Relaxed structures from a DFT study of these cases:
- an O vacancy with added 2 F near the interface of amorphous HfO2 on amorphous InGaZn4O7
- an O vacancy near the interface of amorphous HfO2 on amorphous InGaZn4O7

They can include metastable forms and reference structures, such as a clean host or a free molecule. Learned potentials proposed many of the starting structures, and made any amorphous part.

A periodic cell (F2Ga11Hf40In11O156Zn44), relaxed in r2SCAN:
264
Lattice="11 0 0 0 11 0 0 0 26.5684" pbc="T T T"
O 4.399 8.597 0.129
O 10.953 7.103 0.549
O 2.96 6.452 0.653
In 1.475 2.499 0.855
O 6.772 8.949 0.929
O 9.717 9.479 0.879
Zn 7.347 7.09 1.118
Zn 0.146 10.775 1.06
O 6.181 5.529 1.314
Zn 5.908 1.772 1.442
O 1.882 9.96 1.391
O 1.282 4.462 1.468
Zn 2.871 8.349 1.451
O 5.181 10.957 1.525
In 7.988 10.486 1.607
O 10.858 1.553 2.035
Zn 4.434 5.997 1.973
Zn 3.333 0.037 2.139
Zn 10.153 7.903 2.182
O 7.804 1.419 2.319
O 2.632 1.832 2.472
Zn 5.539 9.11 2.53
O 5.402 3.219 2.585
O 8.905 4.103 2.677
Zn 6.93 4.34 2.692
Ga 9.3 2.339 2.796
O 8.419 7.236 2.782
O 4.221 7.78 2.874
Zn 1.471 5.157 3.213
O 3.455 5.386 3.587
O 0.11 6.493 3.633
O 7.038 9.937 3.598
Zn 0.986 1.808 3.714
In 3.737 3.191 3.742
O 10.245 9.169 3.917
O 3.981 10.563 4.002
In 9.033 5.7 4.12
Zn 5.779 0.208 4.406
O 1.711 3.499 4.426
O 9.948 1.856 4.538
Zn 8.211 8.714 4.525
O 7.092 4.844 4.617
Ga 3.586 7.005 4.618
O 2.177 8.354 4.553
Ga 0.395 7.939 4.753
Zn 10.124 10.921 4.778
O 5.026 2.027 5.035
O 1.258 0.286 5.096
Ga 2.728 10.022 5.164
Zn 6.387 3.313 5.466
O 8.245 7.177 5.674
O 5.051 7.378 5.683
Zn 1.027 4.698 5.881
O 10.025 4.955 5.861
Zn 9.555 3.058 6.128
Zn 6.501 6.113 6.065
O 8.871 10.314 6.139
O 2.393 6.08 6.152
O 5.997 10.826 6.415
Ga 1.154 1.384 6.623
O 0.087 7.882 6.554
Zn 4.668 1.297 6.783
O 7.767 2.381 6.755
O 5.346 4.454 6.831
Zn 5.338 8.952 6.767
O 0.473 3.045 6.919
O 3.278 9.475 6.885
Ga 7.693 0.458 6.974
In 9.44 6.582 7.329
O 2.822 1.129 7.372
Zn 3.703 5.256 7.41
Zn 10.301 9.545 7.415
Zn 2.03 7.679 7.5
O 10.935 0.435 7.635
O 7.593 5.522 7.969
In 6.554 3.653 8.413
O 6.298 8.373 8.404
Ga 2.621 10.482 8.445
O 5.178 2.044 8.523
O 3.564 6.831 8.618
O 1.245 9.219 8.637
Zn 0.625 3.917 8.723
O 10.67 5.602 8.742
O 7.64 0.27 8.806
O 9.373 8.383 8.763
O 2.576 4.181 8.886
Zn 3.263 2.389 9.185
Ga 0.136 0.961 9.393
Zn 4.57 8.404 9.507
Zn 5.706 0.547 9.612
In 6.676 6.469 9.58
O 4.138 10.351 9.582
O 1.949 0.81 9.783
O 10.622 2.639 9.798
In 7.679 9.343 9.831
O 5.287 4.907 10.013
In 10.944 8.952 10.314
O 7.301 3.124 10.43
In 3.24 5.66 10.396
O 10.061 10.88 10.371
Zn 8.157 1.348 10.508
Ga 10.212 5.931 10.464
F 2.845 8.19 10.509
O 8.363 6.124 10.876
O 6.016 7.945 10.904
O 3.961 2.137 11.069
O 0.383 7.142 11.189
O 6.765 10.99 11.17
Zn 5.494 3.41 11.349
In 3.2 0.066 11.496
O 8.889 8.893 11.516
Zn 8.36 4.273 11.638
Zn 10.733 2.644 11.745
O 10.348 4.558 11.717
O 2.17 4.678 12.013
O 1.502 9.917 12.024
Zn 2.596 2.816 12.25
Zn 2.068 8.015 12.244
Zn 9.395 10.637 12.243
O 9.071 1.61 12.313
O 3.798 6.629 12.308
F 4.456 9.43 12.26
Zn 8.339 7.372 12.537
Ga 5.194 7.746 12.609
O 1.015 1.833 12.929
Zn 0.514 5.514 13.025
Zn 6.215 10.947 13.028
O 5.178 3.987 13.193
O 4.244 0.618 13.386
O 6.628 7.003 13.483
O 8.227 4.152 13.586
Zn 3.493 5.109 13.572
Zn 0.985 10.855 13.725
O 1.396 7.17 13.799
O 6.654 1.711 13.934
Ga 8.367 2.332 13.921
O 9.583 6.672 13.891
O 10.152 9.977 13.889
Zn 6.506 5.057 14.037
O 2.995 3.021 14.25
Zn 10.741 8.152 14.349
O 7.059 9.668 14.283
O 10.964 4.279 14.626
O 4.529 8.267 14.633
Hf 4.875 2.277 14.693
O 2.203 9.732 14.914
Zn 4.098 10.277 14.862
Hf 1.156 2.687 14.957
O 9.392 1.549 15.228
Hf 9.309 5.261 15.345
O 3.081 5.718 15.42
Hf 2.59 7.696 15.429
Hf 8.697 10.344 15.366
Hf 6.506 7.856 15.538
O 1.003 0.848 15.562
O 7.29 5.905 15.662
O 5.123 3.801 16.036
O 4.743 0.769 16.104
O 8.447 8.375 16.089
O 8.224 3.76 16.24
O 0.662 7.96 16.174
O 7.535 0.504 16.549
O 10.232 10.009 16.609
O 1.896 3.295 16.755
Hf 1.3 10.274 16.861
O 5.352 6.61 16.983
O 5.845 9.145 16.986
Hf 3.404 4.653 17.142
O 9.829 6.048 17.125
Hf 8.756 2.072 17.25
O 2.919 8.79 17.187
Hf 6.635 4.721 17.397
Hf 10.091 8.053 17.465
Hf 5.861 0.109 17.701
O 1.957 0.695 18.06
O 10.29 3.53 18.065
Hf 4.476 7.946 18.204
O 10.189 1.038 18.302
O 2.979 6.254 18.314
O 7.267 2.892 18.353
Hf 0.938 2.309 18.507
O 4.912 4.291 18.508
O 7.702 5.83 18.747
O 0.323 9.396 18.651
O 8.738 8.678 18.907
O 7.528 0.325 19.011
O 4.761 9.891 18.991
O 5.104 1.502 19.222
O 2.343 3.817 19.178
Hf 9.594 5.124 19.189
O 0.288 6.844 19.317
Hf 9.38 10.61 19.58
O 5.644 7.42 19.835
Hf 4.206 3.236 20.094
Hf 1.849 5.677 20.091
Hf 7.672 7.69 20.304
Hf 7.236 2.004 20.352
O 8.681 3.648 20.389
Hf 1.08 8.777 20.38
O 0.671 1.996 20.507
O 2.762 7.571 20.622
O 2.409 10.315 20.574
Hf 4.37 10.977 20.581
O 10.979 4.669 20.727
O 9.017 1.133 20.854
O 8.999 6.407 20.94
O 5.909 3.431 21.112
O 10.897 10.348 21.062
O 3.352 1.677 21.201
O 3.569 4.984 21.194
O 8.372 9.517 21.284
O 6.184 0.516 21.435
Hf 10.061 2.75 21.56
Hf 4.701 7.381 21.68
Hf 1.601 0.716 21.863
O 4.717 9.446 21.908
O 10.972 7.987 22.059
O 6.72 7.989 22.163
O 1.412 5.933 22.315
Hf 10.222 5.901 22.489
O 5.754 5.883 22.635
O 7.838 2.526 22.661
Hf 6.605 10.039 22.731
O 10.85 1.154 22.943
O 1.728 3.227 22.946
Hf 9.904 9.865 22.858
Hf 6.546 4.067 22.988
O 1.643 9.722 23.028
Hf 2.946 4.656 23.143
O 10.305 3.945 23.196
O 8.28 5.482 23.447
O 3.58 7.283 23.369
Hf 1.552 7.706 23.465
O 4.626 3.475 23.635
O 8.298 10.884 23.562
O 2.367 0.981 23.81
O 8.852 8.257 23.777
Hf 7.116 7.074 24.102
O 5.738 0.582 24.231
Hf 0.545 2.453 24.5
O 10.962 6.716 24.47
O 6.075 8.885 24.511
Hf 7.758 1.496 24.665
O 10.782 9.677 24.754
Hf 4.072 1.875 24.863
Zn 9.146 4.133 24.899
O 2.458 5.663 24.852
O 7.193 3.568 24.979
Hf 1.852 10.416 25.045
O 9.55 2.087 25.101
O 5.607 6.096 25.249
O 2.145 8.389 25.293
Hf 3.915 7.138 25.478
O 2.407 2.908 25.591
O 10.989 4.101 25.729
Hf 9.856 8.094 25.65
O 3.681 0.019 25.776
O 8.189 7.003 25.914
O 0.814 0.882 26.059
Hf 5.571 10.166 26.078
O 7.304 0.365 26.321
Zn 5.918 4.385 26.276
O 5.129 2.583 26.382
Hf 1.097 5.633 26.406

A periodic cell (F2Ga11Hf40In11O156Zn44), relaxed in r2SCAN:
264
Lattice="11 0 0 0 11 0 0 0 26.5684" pbc="T T T"
O 4.386 8.584 0.139
O 10.943 7.087 0.561
O 2.938 6.445 0.653
In 1.449 2.507 0.818
O 6.758 8.937 0.92
O 9.695 9.463 0.897
Zn 0.12 10.77 1.032
Zn 7.312 7.076 1.099
O 6.152 5.523 1.313
Zn 5.883 1.759 1.432
Zn 2.836 8.333 1.44
O 1.847 9.942 1.396
O 1.272 4.46 1.457
O 5.159 10.944 1.51
In 7.964 10.481 1.592
O 10.829 1.552 2.009
Zn 4.406 5.986 1.969
Zn 3.305 0.033 2.101
Zn 10.13 7.888 2.172
O 7.772 1.412 2.305
O 2.599 1.826 2.439
O 5.366 3.226 2.549
Zn 5.495 9.109 2.486
O 8.872 4.103 2.642
Zn 6.898 4.334 2.684
Ga 9.269 2.34 2.752
O 8.386 7.216 2.774
O 4.201 7.769 2.882
Zn 1.451 5.151 3.203
O 3.432 5.375 3.585
O 0.075 6.472 3.634
O 6.997 9.918 3.589
Zn 0.958 1.788 3.685
In 3.707 3.175 3.705
O 10.184 9.14 3.91
O 3.936 10.575 3.978
In 9.014 5.67 4.103
Zn 5.743 0.141 4.437
O 1.685 3.474 4.41
Zn 8.138 8.614 4.408
O 9.89 1.853 4.5
O 2.139 8.336 4.536
O 7.075 4.826 4.617
Ga 3.567 6.999 4.611
Ga 0.356 7.929 4.742
Zn 10.03 10.917 4.678
O 1.168 0.238 5.043
O 5.038 1.999 4.964
Ga 2.684 10.017 5.127
Zn 6.354 3.301 5.448
O 8.217 7.159 5.65
O 5.007 7.347 5.734
O 9.99 4.922 5.85
Zn 0.991 4.642 5.867
Zn 9.48 3.028 6.091
O 2.34 6.06 6.12
Zn 6.471 6.088 6.081
O 8.803 10.399 6.103
O 0.042 7.899 6.547
O 5.926 10.799 6.499
Ga 1.056 1.299 6.593
Zn 4.573 1.351 6.687
O 7.706 2.367 6.779
O 5.269 4.429 6.795
O 3.269 9.459 6.824
O 0.375 2.96 6.883
Zn 5.28 8.889 6.886
Ga 7.629 0.462 7.009
O 2.759 1.082 7.241
In 9.378 6.52 7.309
Zn 10.139 9.546 7.268
Zn 3.663 5.293 7.397
Zn 1.987 7.657 7.404
O 10.977 0.291 7.7
O 7.487 5.558 7.938
O 5.047 2.05 8.447
In 6.462 3.658 8.396
Ga 2.648 10.471 8.381
O 3.405 6.874 8.642
O 6.159 8.312 8.646
O 9.306 8.369 8.627
Zn 0.537 3.863 8.653
O 10.568 5.528 8.724
O 1.482 9.076 8.715
O 2.481 4.214 8.793
O 7.568 0.176 8.868
Zn 3.168 2.43 9.119
Zn 5.663 0.365 9.183
Ga 0.22 0.87 9.457
O 4.147 10.226 9.537
Zn 4.388 8.279 9.597
O 2.059 0.788 9.688
In 6.691 6.394 9.699
O 10.778 2.569 9.869
In 7.791 9.216 9.942
O 5.183 4.948 9.991
In 10.967 8.727 10.041
O 7.225 3.137 10.329
In 3.068 5.62 10.338
O 10.305 10.691 10.442
Ga 10.343 5.861 10.507
Zn 7.958 1.356 10.645
O 8.469 5.848 10.841
O 0.895 6.947 10.766
F 5.661 1.021 11.101
O 3.628 2.459 11.056
Zn 5.413 3.358 11.27
O 6.637 7.832 11.257
In 3.492 0.301 11.421
O 3.86 7.437 11.403
O 9.385 8.396 11.404
O 7.713 10.642 11.533
Zn 8.475 4.077 11.681
Zn 10.842 2.64 11.805
O 10.62 4.6 11.818
Zn 2.118 8.149 11.948
O 1.934 10.038 12.008
F 5.053 9.751 12.111
O 9.022 2.097 12.199
Zn 9.473 10.254 12.156
O 2.462 4.929 12.259
Zn 8.208 7.164 12.431
Zn 2.502 2.946 12.456
Ga 5.214 7.931 12.615
Zn 6.486 10.913 13.023
O 5.232 3.936 13.148
Zn 0.709 5.597 13.099
O 0.984 1.884 13.209
O 4.145 0.797 13.429
Zn 1.08 10.89 13.541
O 1.406 7.409 13.571
O 8.243 4.24 13.687
O 6.325 6.89 13.665
Zn 3.696 5.01 13.781
O 6.723 1.647 13.94
Ga 8.401 2.399 13.935
O 9.452 6.74 13.893
O 10.255 10.056 13.853
Zn 6.483 4.981 14.226
Zn 10.674 8.172 14.239
O 7.175 9.569 14.33
O 3.031 3.112 14.405
O 4.351 8.505 14.372
Hf 4.943 2.269 14.665
O 0.083 4.459 14.717
Zn 4.032 10.43 14.829
O 2.055 10.12 15.073
O 9.395 1.514 15.183
Hf 1.187 2.869 15.166
O 3.133 5.97 15.337
Hf 2.505 7.901 15.287
Hf 9.333 5.349 15.371
Hf 8.796 10.355 15.387
Hf 6.614 7.884 15.559
O 7.373 5.961 15.807
O 5.29 3.958 15.892
O 0.605 7.787 16.009
O 4.804 0.838 16.123
O 8.515 8.389 16.169
O 8.334 3.77 16.254
O 0.784 1.393 16.359
O 7.643 0.444 16.627
O 10.362 10 16.574
O 2.059 3.619 16.855
O 5.267 6.602 16.947
O 5.825 9.15 16.941
Hf 1.349 10.47 17.049
Hf 3.582 4.94 17.093
O 2.906 8.826 17.096
Hf 8.897 2.07 17.232
O 9.84 6.044 17.213
Hf 6.729 4.656 17.424
Hf 10.211 8.041 17.477
Hf 5.904 0.12 17.72
O 10.328 3.508 18.099
Hf 4.462 7.991 18.165
O 2.193 0.717 18.329
O 7.327 2.8 18.305
O 10.189 0.963 18.392
Hf 1.039 2.335 18.442
O 4.946 4.242 18.449
O 3.029 6.323 18.421
O 0.496 9.335 18.611
O 7.687 5.804 18.791
O 8.839 8.636 18.945
O 4.736 9.917 18.95
O 7.456 0.225 19.106
O 5.142 1.513 19.239
Hf 9.608 5.129 19.214
O 0.305 6.827 19.343
O 2.306 3.796 19.351
Hf 9.323 10.601 19.635
O 5.626 7.446 19.811
Hf 4.196 3.226 20.076
Hf 1.828 5.644 20.177
Hf 7.67 7.672 20.296
Hf 7.208 1.983 20.365
O 8.672 3.619 20.377
Hf 1.075 8.752 20.427
O 0.638 1.979 20.482
Hf 4.357 10.968 20.576
O 2.412 10.279 20.655
O 10.949 4.673 20.766
O 2.704 7.551 20.769
O 8.973 1.114 20.902
O 8.978 6.383 20.961
O 5.904 3.435 21.105
O 10.868 10.31 21.057
O 3.361 1.674 21.194
O 3.608 5.009 21.238
O 8.339 9.491 21.313
O 6.147 0.517 21.473
Hf 10.057 2.729 21.542
Hf 4.697 7.324 21.674
Hf 1.585 0.742 21.836
O 4.733 9.41 21.867
O 10.959 7.925 22.074
O 6.718 7.941 22.16
O 1.405 5.861 22.356
Hf 10.192 5.879 22.521
O 7.809 2.499 22.677
O 5.76 5.858 22.668
Hf 6.602 9.999 22.712
O 10.835 1.125 22.942
O 1.714 3.158 22.898
Hf 9.92 9.831 22.886
Hf 6.529 4.035 23
O 1.531 9.682 23.045
O 10.298 3.904 23.208
Hf 2.933 4.585 23.159
O 3.613 7.306 23.394
O 8.281 5.446 23.472
Hf 1.577 7.66 23.452
O 4.62 3.428 23.63
O 8.293 10.842 23.571
O 2.371 0.927 23.79
O 8.867 8.206 23.776
Hf 7.106 7.046 24.102
O 5.719 0.552 24.245
Hf 0.516 2.433 24.481
O 10.977 6.693 24.495
O 6.076 8.86 24.508
Hf 7.749 1.464 24.651
O 2.47 5.646 24.843
O 10.73 9.694 24.813
Hf 4.055 1.828 24.854
Zn 9.127 4.099 24.917
O 7.173 3.537 24.996
Hf 1.817 10.388 25.034
O 9.534 2.061 25.112
O 5.603 6.076 25.265
O 2.125 8.365 25.289
O 2.386 2.902 25.538
Hf 3.918 7.125 25.481
O 10.979 4.078 25.737
Hf 9.848 8.07 25.658
O 3.653 10.988 25.78
O 8.181 6.983 25.919
O 0.809 0.878 26.052
Hf 5.556 10.152 26.06
O 7.282 0.351 26.317
Zn 5.89 4.356 26.281
O 5.084 2.563 26.382
Hf 1.086 5.63 26.385

A periodic cell (F2Ga11Hf40In11O156Zn44), relaxed in r2SCAN:
264
Lattice="11 0 0 0 11 0 0 0 26.5684" pbc="T T T"
O 4.39 8.616 0.14
O 10.955 7.107 0.549
O 2.957 6.477 0.658
In 1.461 2.506 0.856
O 6.778 8.959 0.907
O 9.72 9.482 0.877
Zn 7.337 7.096 1.1
Zn 0.159 10.771 1.054
O 6.173 5.537 1.322
Zn 5.903 1.785 1.433
Zn 2.858 8.359 1.444
O 1.298 4.474 1.478
O 1.858 9.952 1.512
O 5.169 10.971 1.518
In 7.992 10.5 1.584
O 10.855 1.561 2.032
Zn 4.422 6.007 1.965
Zn 3.328 0.051 2.154
Zn 10.167 7.913 2.172
O 7.798 1.428 2.318
O 2.625 1.848 2.482
Zn 5.536 9.137 2.487
O 5.408 3.222 2.606
O 8.903 4.114 2.669
Zn 6.927 4.356 2.693
Ga 9.296 2.349 2.776
O 8.424 7.241 2.776
O 4.246 7.793 2.877
Zn 1.475 5.171 3.222
O 3.455 5.412 3.615
O 0.114 6.503 3.648
O 7.044 9.943 3.578
Zn 0.983 1.825 3.717
In 3.734 3.2 3.745
O 10.245 9.169 3.916
O 3.995 10.566 4.01
In 9.049 5.696 4.113
Zn 5.792 0.212 4.398
O 1.717 3.516 4.441
Zn 8.197 8.659 4.426
O 9.947 1.867 4.52
O 7.101 4.858 4.625
Ga 3.631 7.047 4.592
O 2.192 8.342 4.573
Zn 10.111 10.932 4.726
Ga 0.401 7.953 4.762
O 5.027 2.035 5.043
O 1.266 0.281 5.081
Ga 2.738 10.023 5.163
Zn 6.365 3.339 5.458
O 8.268 7.186 5.66
O 5.044 7.36 5.733
Zn 1.041 4.683 5.912
O 10.042 4.947 5.855
Zn 9.551 3.055 6.106
Zn 6.53 6.121 6.087
O 8.878 10.397 6.127
O 2.367 6.086 6.272
O 6.002 10.826 6.41
Ga 1.177 1.339 6.625
O 0.085 7.929 6.567
Zn 4.678 1.291 6.783
O 7.759 2.405 6.76
Zn 5.347 8.963 6.777
O 0.455 2.983 6.908
O 5.343 4.472 6.86
O 3.295 9.482 6.881
Ga 7.676 0.488 6.978
In 9.46 6.567 7.314
O 2.847 1.118 7.384
Zn 3.723 5.309 7.444
Zn 10.192 9.554 7.356
Zn 1.991 7.665 7.542
O 0.081 0.299 7.685
O 7.614 5.522 7.947
In 6.579 3.637 8.404
O 6.318 8.347 8.401
O 5.213 2.003 8.537
Ga 2.66 10.458 8.455
Zn 0.646 3.872 8.688
O 10.683 5.547 8.699
O 9.375 8.382 8.729
O 7.659 0.261 8.804
O 3.5 6.918 8.835
O 1.442 9.103 8.815
O 2.609 4.132 8.854
Zn 3.312 2.351 9.195
Ga 0.204 0.923 9.417
Zn 4.626 8.368 9.537
In 6.738 6.438 9.598
O 4.165 10.269 9.613
Zn 5.732 0.517 9.652
O 2.02 0.809 9.803
O 10.687 2.604 9.796
In 7.687 9.324 9.828
O 5.336 4.867 9.973
In 10.918 8.93 10.277
O 7.376 3.126 10.406
In 3.277 5.496 10.389
Ga 10.306 5.886 10.441
O 10.086 10.864 10.365
Zn 8.215 1.349 10.491
O 8.453 6.098 10.849
O 6.067 7.917 10.916
O 0.57 7.106 10.98
O 4.056 2.088 11.095
O 6.839 10.957 11.183
Zn 5.609 3.376 11.352
In 3.238 0.085 11.523
O 8.937 8.833 11.48
Zn 10.834 2.607 11.749
Zn 8.422 4.272 11.666
O 10.432 4.528 11.706
O 1.614 9.806 11.903
O 2.256 4.613 12.035
O 3.719 6.81 12.056
Zn 2.092 7.955 12.091
F 4.512 9.456 12.162
Zn 9.342 10.618 12.217
O 9.157 1.621 12.279
Zn 2.715 2.767 12.325
Zn 8.341 7.328 12.529
Ga 5.196 7.755 12.641
O 1.117 1.759 12.922
O 5.191 4.114 13.087
Zn 0.5 5.442 13.085
Zn 6.287 10.938 13.07
O 4.312 0.574 13.501
Zn 3.539 5.179 13.488
O 6.639 6.977 13.479
O 8.255 4.173 13.595
O 1.382 7.095 13.637
O 6.703 1.794 13.681
Zn 0.98 10.837 13.707
O 10.194 9.959 13.793
Ga 8.434 2.346 13.879
O 9.6 6.64 13.857
Zn 6.52 5.043 14.15
O 3.078 2.996 14.296
Zn 10.771 8.137 14.272
O 7.176 9.671 14.287
O 4.546 8.202 14.51
Hf 5.024 2.377 14.646
O 10.975 4.226 14.654
Zn 3.959 10.09 14.679
O 2.026 9.552 14.81
Hf 1.256 2.7 15.01
O 9.38 1.502 15.198
O 3.096 5.699 15.301
Hf 9.373 5.32 15.415
Hf 2.418 7.602 15.388
Hf 8.842 10.276 15.403
Hf 6.56 7.878 15.536
O 1.083 0.867 15.578
O 7.391 5.971 15.707
O 5.266 4.108 15.82
O 0.537 7.4 16.037
O 8.502 8.369 16.148
O 8.261 3.774 16.203
O 5.406 1.455 16.274
O 10.54 9.811 16.418
F 3.604 10.852 16.471
O 7.751 0.31 16.712
O 1.934 3.367 16.796
O 5.795 9.168 16.914
Hf 1.545 10.38 16.936
Hf 3.477 4.711 17.048
O 5.361 6.622 16.962
Hf 8.79 2.074 17.203
O 2.777 8.588 17.16
O 9.742 6.005 17.283
Hf 6.663 4.704 17.368
Hf 10.24 8.021 17.489
Hf 5.881 0.142 17.672
O 10.239 3.502 18.088
Hf 4.461 7.972 18.146
O 1.944 0.812 18.214
O 10.154 0.976 18.279
O 7.306 2.852 18.327
O 3.004 6.188 18.311
O 4.911 4.175 18.398
Hf 0.903 2.389 18.59
O 0.461 9.406 18.588
O 7.605 5.825 18.815
O 8.82 8.656 18.915
O 4.674 9.911 18.935
O 7.404 0.234 19.12
Hf 9.504 5.11 19.232
O 5.119 1.513 19.27
O 2.293 3.805 19.295
O 0.33 6.909 19.322
Hf 9.312 10.619 19.581
O 5.611 7.452 19.801
Hf 4.18 3.228 20.07
Hf 1.841 5.691 20.095
Hf 7.171 1.982 20.339
Hf 7.649 7.689 20.26
O 8.613 3.645 20.416
Hf 1.069 8.78 20.369
O 0.586 2.014 20.555
O 2.748 7.583 20.619
O 2.391 10.321 20.588
Hf 4.351 10.969 20.56
O 10.927 4.698 20.737
O 8.959 1.129 20.856
O 8.982 6.425 20.933
O 10.852 10.338 21.033
O 5.878 3.434 21.114
O 3.317 1.683 21.176
O 3.599 5.045 21.182
O 8.326 9.515 21.294
O 6.129 0.537 21.494
Hf 9.968 2.741 21.606
Hf 4.683 7.352 21.648
Hf 1.573 0.728 21.844
O 4.714 9.424 21.872
O 6.705 7.952 22.14
O 10.947 7.982 22.068
O 1.405 5.941 22.311
Hf 10.213 5.907 22.476
O 7.853 2.529 22.68
O 5.726 5.87 22.667
Hf 6.591 10.013 22.706
Hf 9.882 9.859 22.847
O 10.83 1.149 22.96
O 1.745 3.268 22.971
Hf 6.535 4.061 22.981
O 1.606 9.731 23.008
Hf 2.972 4.692 23.135
O 10.305 3.948 23.22
O 8.268 5.478 23.431
O 3.566 7.288 23.356
Hf 1.538 7.714 23.456
O 4.622 3.474 23.642
O 8.275 10.874 23.565
O 2.358 0.997 23.788
O 8.83 8.252 23.778
Hf 7.099 7.064 24.089
O 5.716 0.592 24.267
Hf 0.542 2.476 24.493
O 10.963 6.716 24.477
O 6.044 8.879 24.499
Hf 7.755 1.494 24.662
O 10.764 9.67 24.746
Hf 4.057 1.882 24.866
Zn 9.132 4.137 24.911
O 2.469 5.672 24.861
O 7.178 3.571 24.981
Hf 1.827 10.433 25.004
O 9.54 2.095 25.111
O 5.595 6.113 25.268
O 2.143 8.415 25.28
Hf 3.911 7.167 25.467
O 2.389 2.907 25.603
Hf 9.846 8.085 25.64
O 3.648 0.021 25.776
O 10.98 4.104 25.753
O 8.187 6.982 25.906
O 0.807 0.875 26.06
Hf 5.555 10.184 26.059
O 7.289 0.381 26.326
Zn 5.902 4.395 26.269
O 5.098 2.603 26.397
Hf 1.099 5.636 26.404
